Relaxed structures: P63/mmc Li3As(0001) on P63/m Si3N4(0001)

3 cells of Li3As(0001) on 1 of Si3N4(0001), with [01-10] along [11-20]; the film is strained by +0.9% and +0.9% in the plane and +0.1% along its normal. The learned potential PET-MAD placed the film on the substrate, for up to three pairs of terminations. DFT then relaxed up to 6 Å on each side of the interface, with the rest of the substrate held and the rest of the film rigid, and the same atoms of each slab alone.

The interface (18 As, 54 Li, 52 N and 39 Si atoms), relaxed in r2SCAN+rVV10:
163
Lattice="7.5971 0 0 -3.7985 6.5793 0 0 0 53.76" pbc="T T F"
N -0.004 4.39 6.676
N 5.223 0.261 6.87
N 1.411 1.934 6.876
N 4.756 4.396 6.873
Si 0.042 2.711 7.143
Si -1.481 5.187 7.145
Si 1.431 5.266 7.14
Si 5.189 1.178 8.274
Si 2.226 1.498 8.276
N 3.799 2.194 8.332
Si 3.978 3.906 8.277
N -1.04 2.274 8.373
N 2.345 4.546 8.374
N -1.315 6.343 8.375
N 5.251 0.237 9.795
N 1.377 1.915 9.796
Si -0.185 2.654 9.847
N -0.002 4.386 9.793
N 4.764 4.431 9.796
Si 1.59 5.095 9.849
Si -1.41 5.412 9.849
Si 5.178 1.157 11.258
Si 2.211 1.518 11.258
N -1.023 2.185 11.272
N 3.799 2.193 11.262
Si 4.006 3.905 11.258
N 2.416 4.599 11.272
N -1.394 6.373 11.273
N 5.205 0.201 12.714
N 1.37 1.972 12.714
Si -0.215 2.672 12.714
N 0 4.386 12.714
N 4.821 4.407 12.714
Si 1.592 5.057 12.714
Si -1.377 5.43 12.714
Si 5.176 1.149 14.165
Si 2.206 1.522 14.165
N -1.022 2.172 14.165
N 3.799 2.193 14.165
Si 4.014 3.907 14.165
N 2.428 4.608 14.165
N -1.406 6.378 14.165
N 5.205 0.201 15.617
N 1.37 1.972 15.617
Si -0.215 2.672 15.617
N 0 4.386 15.617
N 4.821 4.407 15.617
Si 1.592 5.057 15.617
Si -1.377 5.43 15.617
Si 5.176 1.149 17.068
Si 2.206 1.522 17.068
N -1.022 2.172 17.068
N 3.799 2.193 17.068
Si 4.014 3.907 17.068
N 2.428 4.608 17.068
N -1.406 6.378 17.068
N 5.205 0.201 18.52
N 1.37 1.972 18.52
Si -0.215 2.672 18.52
N 0 4.386 18.52
N 4.821 4.407 18.52
Si 1.592 5.057 18.52
Si -1.377 5.43 18.52
Si 5.179 1.149 19.973
Si 2.203 1.521 19.977
N -1.024 2.175 19.963
N 3.799 2.194 20.018
Si 4.015 3.914 19.982
N 2.426 4.606 19.967
N -1.405 6.378 19.965
N 5.214 0.197 21.413
N 1.364 1.97 21.419
Si -0.225 2.677 21.415
N -0.003 4.387 21.429
N 4.812 4.421 21.43
Si 1.591 5.047 21.42
Si -1.373 5.437 21.42
N -1.119 2.227 22.834
N -1.296 6.436 22.838
Si 5.164 1.098 22.897
Si 2.157 1.558 22.918
Si 4.055 3.942 22.937
N 2.418 4.524 22.858
N 3.795 2.201 23.098
Li 7.593 0.001 24.333
N 5.347 0.136 24.287
N 1.172 1.818 24.265
Si -0.278 2.657 24.286
N -0.009 4.38 24.313
N 4.789 4.668 24.273
Si 1.606 5.028 24.301
Si -1.353 5.49 24.288
Li 3.99 1.808 25.078
Li 1.421 2.012 26.17
Li -0.035 4.333 26.163
Li 4.822 4.346 26.167
Li 5.24 0.117 26.265
As -1.218 2.268 26.559
As 2.406 4.386 26.588
As -1.18 6.478 26.588
Li 0.048 0.026 27.607
Li 3.826 2.233 27.742
Li 0.142 4.604 28.131
Li -1.154 2.259 29.137
Li 2.491 0.077 29.176
Li 2.638 4.494 29.176
As 0.056 0.079 30.462
Li 5.12 0.079 30.462
Li 1.322 2.272 30.462
As 3.854 2.272 30.462
Li -2.477 4.465 30.462
As 0.056 4.465 30.462
Li 2.588 0.079 31.748
Li -1.21 2.272 31.748
Li 2.588 4.465 31.748
Li 0.056 0.079 33.055
Li 3.854 2.272 33.055
Li 0.056 4.465 33.055
As 2.588 0.079 34.34
Li 5.12 0.079 34.34
As -1.21 2.272 34.34
Li 1.322 2.272 34.34
Li -2.477 4.465 34.34
As 2.588 4.465 34.34
Li 0.056 0.079 35.626
Li 3.854 2.272 35.626
Li 0.056 4.465 35.626
Li 2.588 0.079 36.933
Li -1.21 2.272 36.933
Li 2.588 4.465 36.933
As 0.056 0.079 38.219
Li 5.12 0.079 38.219
Li 1.322 2.272 38.219
As 3.854 2.272 38.219
Li -2.477 4.465 38.219
As 0.056 4.465 38.219
Li 2.588 0.079 39.504
Li -1.21 2.272 39.504
Li 2.588 4.465 39.504
Li 0.056 0.079 40.811
Li 3.854 2.272 40.811
Li 0.056 4.465 40.811
As 2.588 0.079 42.097
Li 5.12 0.079 42.097
As -1.21 2.272 42.097
Li 1.322 2.272 42.097
Li -2.477 4.465 42.097
As 2.588 4.465 42.097
Li 0.045 0.077 43.382
Li 3.844 2.27 43.382
Li 0.045 4.463 43.382
Li 2.579 0.073 44.634
Li -1.219 2.266 44.634
Li 2.579 4.459 44.634
Li 5.118 0.075 45.876
Li 1.319 2.268 45.876
Li -2.479 4.461 45.876
As 0.054 0.076 45.994
As 3.852 2.269 45.994
As 0.054 4.463 45.994
Li 2.586 0.077 47.138
Li -1.212 2.27 47.138
Li 2.586 4.463 47.138

The strained slab of P63/mmc Li3As(0001) alone (18 As and 54 Li atoms), relaxed in r2SCAN+rVV10:
72
Lattice="7.5971 0 0 -3.7985 6.5793 0 0 0 35.84" pbc="T T F"
Li 0.034 0.109 7.071
Li 3.836 2.311 7.069
Li 0.022 4.496 7.069
As 2.574 0.105 8.208
As -1.225 2.298 8.207
As 2.573 4.491 8.213
Li 5.104 0.106 8.323
Li 1.305 2.3 8.323
Li -2.493 4.493 8.339
Li 0.042 0.096 9.56
Li 3.838 2.287 9.559
Li 0.054 4.486 9.559
Li 2.576 0.103 10.814
Li -1.223 2.298 10.814
Li 2.576 4.486 10.816
As 0.043 0.1 12.096
Li 5.108 0.1 12.096
Li 1.31 2.293 12.096
As 3.842 2.293 12.096
Li -2.489 4.486 12.096
As 0.043 4.486 12.096
Li 2.576 0.1 13.382
Li -1.223 2.293 13.382
Li 2.576 4.486 13.382
Li 0.043 0.1 14.688
Li 3.842 2.293 14.688
Li 0.043 4.486 14.688
As 2.576 0.1 15.974
Li 5.108 0.1 15.974
As -1.223 2.293 15.974
Li 1.31 2.293 15.974
Li -2.489 4.486 15.974
As 2.576 4.486 15.974
Li 0.043 0.1 17.26
Li 3.842 2.293 17.26
Li 0.043 4.486 17.26
Li 2.576 0.1 18.567
Li -1.223 2.293 18.567
Li 2.576 4.486 18.567
As 0.043 0.1 19.852
Li 5.108 0.1 19.852
Li 1.31 2.293 19.852
As 3.842 2.293 19.852
Li -2.489 4.486 19.852
As 0.043 4.486 19.852
Li 2.576 0.1 21.138
Li -1.223 2.293 21.138
Li 2.576 4.486 21.138
Li 0.043 0.1 22.445
Li 3.842 2.293 22.445
Li 0.043 4.486 22.445
As 2.576 0.1 23.73
Li 5.108 0.1 23.73
As -1.223 2.293 23.73
Li 1.31 2.293 23.73
Li -2.489 4.486 23.73
As 2.576 4.486 23.73
Li 0.033 0.098 25.016
Li 3.831 2.291 25.016
Li 0.033 4.484 25.016
Li 2.567 0.094 26.267
Li -1.232 2.287 26.267
Li 2.567 4.48 26.267
Li 5.106 0.096 27.509
Li 1.307 2.289 27.509
Li -2.491 4.482 27.509
As 0.041 0.097 27.628
As 3.84 2.29 27.628
As 0.041 4.484 27.628
Li 2.574 0.098 28.771
Li -1.225 2.291 28.771
Li 2.574 4.484 28.771
